Relaxed structures from a DFT study of the reaction O-SiMe3* + AlCl3 → O-AlCl2* + SiMe3Cl (inhibitor's displacement; following O-H* + SiMe3(NMe2) → O-SiMe3* + HNMe2; the grafted Si is bonded to one O of the surface) on α-cristobalite SiO2(101) with 4.9 single silanols per nm²

They can include metastable forms and reference structures, such as a clean host or a free molecule. Learned potentials proposed many of the starting structures, and made any amorphous part.

A slab (AlCl2H15O64Si32), relaxed in r2SCAN+rVV10 with the first 40 atoms held:
114
Lattice="12.8567 0 0 -2.0524 12.6918 0 0 0 25" pbc="T T F"
H 7.08 2.814 6
H 3.353 5.987 6
H -0.375 9.16 6
H 8.755 12.333 6
H 1.73 0.184 6.474
H 10.859 3.357 6.474
H 7.132 6.53 6.474
H 3.405 9.703 6.474
O 5.86 1.102 7.332
O 2.133 4.275 7.332
O 11.262 7.448 7.332
O 7.535 10.621 7.332
Si 6.589 2.542 7.355
Si 2.862 5.715 7.355
Si -0.866 8.888 7.355
Si 8.264 12.061 7.355
Si 2.254 0.294 7.843
O 9.266 0.518 7.774
Si 11.383 3.467 7.843
O 5.539 3.691 7.774
Si 7.656 6.64 7.843
O 1.812 6.864 7.774
Si 3.929 9.813 7.843
O 10.942 10.037 7.774
O 0 2.816 7.898
O 9.129 5.989 7.898
O 5.402 9.162 7.898
O 1.675 12.335 7.898
Si 5.232 0.017 8.345
O 2.383 1.84 8.29
Si 1.505 3.19 8.345
O 11.512 5.013 8.29
Si 10.634 6.363 8.345
O 7.785 8.186 8.29
Si 6.907 9.536 8.345
O 4.058 11.358 8.29
O 7.806 2.577 8.414
O 4.078 5.75 8.414
O 0.351 8.923 8.414
O 9.48 12.096 8.414
Si 9.106 1.721 8.855
O 10.408 2.676 8.863
Si 5.373 4.891 8.861
O 6.681 5.84 8.867
Si 1.648 8.069 8.861
O 2.959 9.013 8.862
Si 10.777 11.239 8.853
O -0.775 12.193 8.864
O 5.297 0.651 9.823
O 1.538 3.834 9.82
O 10.66 6.975 9.835
O 6.942 10.142 9.835
O 8.925 1.169 10.362
O 5.141 4.345 10.373
O 1.426 7.56 10.379
O 10.547 10.692 10.353
Si 4.63 0.317 11.246
O 0.03 2.174 11.2
Si 0.839 3.577 11.24
O 1.815 11.589 11.159
O 9.145 5.363 11.273
Si 9.983 6.752 11.277
O 5.512 8.464 11.291
Si 6.285 9.892 11.282
O 3.571 1.508 11.566
O -0.139 4.799 11.592
O 9.006 7.993 11.593
O 5.267 11.106 11.585
Si 9.374 1.37 11.905
Si 5.615 4.489 11.918
Si 1.903 7.736 11.922
Si 11.062 10.88 11.878
O -0.322 10.259 12.029
O 7.096 3.89 12.098
O 3.377 7.106 12.086
O 10.853 0.773 12.161
O 9.474 2.933 12.316
O -1.677 12.45 12.275
O 5.755 0.352 12.404
Si 12.406 1.135 12.359
O 2.014 3.522 12.362
Si 8.63 4.306 12.397
O 5.682 6.03 12.4
O 11.133 6.73 12.413
Si 4.915 7.457 12.423
O 2.005 9.275 12.413
O 7.441 9.933 12.411
Si 1.2 10.684 12.378
Si 3.321 2.645 12.665
O 8.33 0.561 12.828
O 4.596 3.603 12.847
Si -0.384 5.897 12.764
Si 8.774 9.089 12.766
O 10.037 10.093 12.848
Si 5.048 12.202 12.758
O 0.877 6.896 12.851
O 1.338 11.548 13.71
O -0.047 1.809 13.8
O 8.884 4.928 13.877
O 5.164 8.104 13.891
H -0.423 2.668 14.032
H 4.896 9.02 14.047
O 2.855 1.781 14.056
H 8.612 5.838 14.051
O 4.889 11.343 14.122
H 1.883 1.903 14.2
O -0.598 5.077 14.155
O 8.556 8.284 14.164
H 11.391 5.176 14.563
H 7.7 8.413 14.586
H 4.412 11.775 14.849
Al 3.272 0.095 14.882
Cl 5.111 0.523 15.866
Cl -0.447 12.605 16.147

A slab (AlCl2H15O64Si32), relaxed in r2SCAN+rVV10 with the first 40 atoms held:
114
Lattice="12.8567 0 0 -2.0524 12.6918 0 0 0 25" pbc="T T F"
H 7.08 2.814 6
H 3.353 5.987 6
H -0.375 9.16 6
H 8.755 12.333 6
H 1.73 0.184 6.474
H 10.859 3.357 6.474
H 7.132 6.53 6.474
H 3.405 9.703 6.474
O 5.86 1.102 7.332
O 2.133 4.275 7.332
O 11.262 7.448 7.332
O 7.535 10.621 7.332
Si 6.589 2.542 7.355
Si 2.862 5.715 7.355
Si -0.866 8.888 7.355
Si 8.264 12.061 7.355
Si 2.254 0.294 7.843
O 9.266 0.518 7.774
Si 11.383 3.467 7.843
O 5.539 3.691 7.774
Si 7.656 6.64 7.843
O 1.812 6.864 7.774
Si 3.929 9.813 7.843
O 10.942 10.037 7.774
O 0 2.816 7.898
O 9.129 5.989 7.898
O 5.402 9.162 7.898
O 1.675 12.335 7.898
Si 5.232 0.017 8.345
O 2.383 1.84 8.29
Si 1.505 3.19 8.345
O 11.512 5.013 8.29
Si 10.634 6.363 8.345
O 7.785 8.186 8.29
Si 6.907 9.536 8.345
O 4.058 11.358 8.29
O 7.806 2.577 8.414
O 4.078 5.75 8.414
O 0.351 8.923 8.414
O 9.48 12.096 8.414
Si 9.101 1.717 8.85
Si 5.378 4.895 8.848
O 10.408 2.669 8.864
O 6.682 5.845 8.867
Si 1.648 8.069 8.862
O 2.958 9.014 8.862
Si 10.775 11.239 8.85
O -0.773 12.19 8.865
O 5.304 0.65 9.828
O 1.559 3.787 9.848
O 10.646 6.988 9.833
O 6.948 10.158 9.828
O 8.869 1.129 10.332
O 10.538 10.683 10.343
O 5.173 4.328 10.351
O 1.437 7.551 10.381
O 1.889 11.528 11.143
O 0.064 2.106 11.21
Si 4.669 0.27 11.252
Si 0.885 3.493 11.281
O 9.28 5.29 11.292
Si 10.034 6.725 11.303
O 5.554 8.45 11.265
Si 6.33 9.875 11.286
O 3.569 1.418 11.61
O 5.29 11.061 11.633
O -0.082 4.714 11.664
O 9.011 7.91 11.685
Si 9.397 1.295 11.851
Si 5.704 4.495 11.87
Si 1.943 7.698 11.918
O -0.289 10.218 11.943
Si 11.087 10.842 11.857
O 10.861 0.631 11.99
O 3.427 7.082 12.047
O 7.17 3.869 12.051
Si 12.377 1.06 12.329
O 9.547 2.851 12.252
Si 1.22 10.632 12.336
O -1.647 12.4 12.297
O 5.788 0.329 12.416
O 2.058 3.396 12.419
Si 8.712 4.23 12.383
O 5.754 6.027 12.352
O 11.234 6.73 12.385
Si 4.964 7.438 12.39
O 2.031 9.233 12.429
O 7.495 9.903 12.396
Si 3.433 2.616 12.656
O 8.37 0.523 12.83
O 4.671 3.62 12.792
Si -0.329 5.857 12.791
Si 8.817 9.063 12.818
O 10.099 10.045 12.844
Si 5.08 12.177 12.783
O 0.949 6.842 12.864
O 1.298 11.52 13.664
O 12.528 1.83 13.755
O 8.793 4.838 13.879
O 5.207 8.057 13.87
H 4.966 8.974 14.048
O 3.391 1.817 14.167
O -0.658 5.141 14.21
H 9.653 5.082 14.238
O 4.898 11.364 14.17
H -0.443 4.204 14.287
O 8.658 8.45 14.3
H 0.001 1.31 14.504
H 7.813 8.046 14.519
Al 3.199 0.027 14.848
H 3.868 2.307 14.855
H 4.401 11.773 14.892
Cl 1.329 0.073 15.847
Cl 4.846 0.137 16.202

A slab (AlCl2H15O64Si32), relaxed in r2SCAN+rVV10 with the first 40 atoms held:
114
Lattice="12.8567 0 0 -2.0524 12.6918 0 0 0 25" pbc="T T F"
H 7.08 2.814 6
H 3.353 5.987 6
H -0.375 9.16 6
H 8.755 12.333 6
H 1.73 0.184 6.474
H 10.859 3.357 6.474
H 7.132 6.53 6.474
H 3.405 9.703 6.474
O 5.86 1.102 7.332
O 2.133 4.275 7.332
O 11.262 7.448 7.332
O 7.535 10.621 7.332
Si 6.589 2.542 7.355
Si 2.862 5.715 7.355
Si -0.866 8.888 7.355
Si 8.264 12.061 7.355
Si 2.254 0.294 7.843
O 9.266 0.518 7.774
Si 11.383 3.467 7.843
O 5.539 3.691 7.774
Si 7.656 6.64 7.843
O 1.812 6.864 7.774
Si 3.929 9.813 7.843
O 10.942 10.037 7.774
O 0 2.816 7.898
O 9.129 5.989 7.898
O 5.402 9.162 7.898
O 1.675 12.335 7.898
Si 5.232 0.017 8.345
O 2.383 1.84 8.29
Si 1.505 3.19 8.345
O 11.512 5.013 8.29
Si 10.634 6.363 8.345
O 7.785 8.186 8.29
Si 6.907 9.536 8.345
O 4.058 11.358 8.29
O 7.806 2.577 8.414
O 4.078 5.75 8.414
O 0.351 8.923 8.414
O 9.48 12.096 8.414
Si 9.103 1.719 8.845
Si 5.379 4.893 8.847
O 10.409 2.671 8.864
O 6.68 5.848 8.867
Si 1.648 8.068 8.865
O 2.958 9.013 8.862
Si 10.775 11.238 8.852
O -0.773 12.19 8.866
O 5.299 0.649 9.828
O 1.558 3.789 9.847
O 10.669 7.004 9.823
O 6.916 10.149 9.837
O 8.872 1.143 10.33
O 5.194 4.297 10.34
O 10.53 10.689 10.348
O 1.438 7.547 10.382
O 0.068 2.106 11.214
O 9.236 5.312 11.215
O 1.876 11.542 11.155
Si 4.658 0.284 11.254
Si 0.882 3.498 11.279
Si 10.018 6.731 11.27
O 5.532 8.494 11.345
Si 6.305 9.916 11.311
O 3.555 1.439 11.596
O -0.096 4.716 11.649
O 9 7.921 11.64
O 5.306 11.132 11.66
Si 9.398 1.334 11.845
Si 5.706 4.5 11.862
Si 1.926 7.701 11.926
Si 11.07 10.844 11.866
O 10.852 0.653 11.998
O -0.304 10.228 11.956
O 7.177 3.895 12.1
O 3.402 7.072 12.076
O 9.575 2.897 12.222
Si 12.37 1.07 12.337
Si 8.729 4.266 12.35
O 5.754 6.044 12.285
Si 1.208 10.64 12.345
O -1.672 12.4 12.316
O 5.767 0.365 12.424
O 2.052 3.416 12.42
O 11.188 6.714 12.384
Si 4.934 7.437 12.425
O 2.006 9.237 12.424
O 7.5 9.947 12.397
Si 3.427 2.63 12.65
O 8.352 0.616 12.831
O 4.667 3.634 12.787
Si -0.357 5.854 12.775
Si 8.791 9.057 12.782
O 10.081 10.031 12.848
Si 5.077 12.247 12.813
O 0.909 6.849 12.859
O 1.283 11.527 13.675
O 12.525 1.848 13.758
O 8.932 4.938 13.819
O 5.015 8.004 13.931
O 3.383 1.829 14.159
H 9.829 4.902 14.178
O -0.713 5.123 14.186
O 8.462 8.368 14.212
O 4.943 11.504 14.23
H -0.417 4.211 14.288
H 5.83 8.397 14.257
H 8.742 7.459 14.355
H 0.003 1.328 14.507
H 3.876 2.307 14.844
Al 3.179 0.04 14.852
H 4.366 11.862 14.916
Cl 1.298 0.088 15.835
Cl 4.798 0.176 16.232

A slab (AlCl2H15O64Si32), relaxed in r2SCAN+rVV10 with the first 40 atoms held:
114
Lattice="12.8567 0 0 -2.0524 12.6918 0 0 0 25" pbc="T T F"
H 7.08 2.814 6
H 3.353 5.987 6
H -0.375 9.16 6
H 8.755 12.333 6
H 1.73 0.184 6.474
H 10.859 3.357 6.474
H 7.132 6.53 6.474
H 3.405 9.703 6.474
O 5.86 1.102 7.332
O 2.133 4.275 7.332
O 11.262 7.448 7.332
O 7.535 10.621 7.332
Si 6.589 2.542 7.355
Si 2.862 5.715 7.355
Si -0.866 8.888 7.355
Si 8.264 12.061 7.355
Si 2.254 0.294 7.843
O 9.266 0.518 7.774
Si 11.383 3.467 7.843
O 5.539 3.691 7.774
Si 7.656 6.64 7.843
O 1.812 6.864 7.774
Si 3.929 9.813 7.843
O 10.942 10.037 7.774
O 0 2.816 7.898
O 9.129 5.989 7.898
O 5.402 9.162 7.898
O 1.675 12.335 7.898
Si 5.232 0.017 8.345
O 2.383 1.84 8.29
Si 1.505 3.19 8.345
O 11.512 5.013 8.29
Si 10.634 6.363 8.345
O 7.785 8.186 8.29
Si 6.907 9.536 8.345
O 4.058 11.358 8.29
O 7.806 2.577 8.414
O 4.078 5.75 8.414
O 0.351 8.923 8.414
O 9.48 12.096 8.414
Si 9.098 1.718 8.853
O 10.406 2.667 8.864
Si 5.377 4.891 8.86
O 6.679 5.848 8.862
Si 1.652 8.069 8.855
O 2.954 9.023 8.864
Si 10.783 11.239 8.857
O -0.773 12.195 8.862
O 5.289 0.662 9.809
O 1.527 3.809 9.836
O 10.635 6.994 9.831
O 6.932 10.18 9.82
O 8.836 1.146 10.341
O 5.182 4.334 10.363
O 1.456 7.554 10.378
O 10.637 10.675 10.369
Si 4.551 0.499 11.216
O 5.444 8.533 11.233
Si 6.228 9.951 11.246
O 1.663 11.789 11.233
O -0.08 2.277 11.251
Si 0.836 3.615 11.281
O 9.159 5.365 11.278
Si 9.957 6.776 11.278
O 3.566 1.742 11.436
O 5.202 11.167 11.531
O -0.094 4.903 11.576
O 8.964 8.012 11.6
Si 9.308 1.347 11.876
Si 5.606 4.543 11.916
Si 1.898 7.784 11.92
Si 11.016 10.962 11.921
O 10.775 0.714 12.057
O 7.085 3.956 12.182
O 3.365 7.193 12.198
O -1.744 12.539 12.232
O 9.437 2.91 12.256
O 5.708 6.115 12.285
O 2.005 9.368 12.292
O -0.359 10.411 12.299
O 5.687 0.469 12.364
Si 12.285 1.198 12.357
O 1.96 3.54 12.44
Si 8.639 4.308 12.406
O 11.117 6.801 12.406
Si 4.929 7.518 12.398
O 7.372 9.982 12.388
Si 1.196 10.747 12.368
Si 3.317 2.695 12.74
Si 8.706 9.135 12.743
Si 4.939 12.265 12.694
O 8.268 0.549 12.838
O 4.543 3.759 12.844
Si -0.393 5.971 12.754
O 9.956 10.16 12.835
O 0.829 7.032 12.866
O 12.45 1.908 13.806
O 5.187 8.234 13.84
O 1.634 11.495 13.835
O 8.893 4.962 13.873
O 3.163 1.75 14.01
H 2.599 11.366 14.043
O 4.474 11.466 14.045
O -0.715 5.205 14.149
H 9.795 4.9 14.216
H 6.088 8.173 14.188
O 8.351 8.423 14.162
H -0.318 4.337 14.293
H 4.893 10.622 14.257
H 8.803 7.606 14.394
H -0.014 1.362 14.506
Al 3.128 0.299 14.917
Cl -0.895 12.416 15.493
Cl 4.557 0.195 16.447
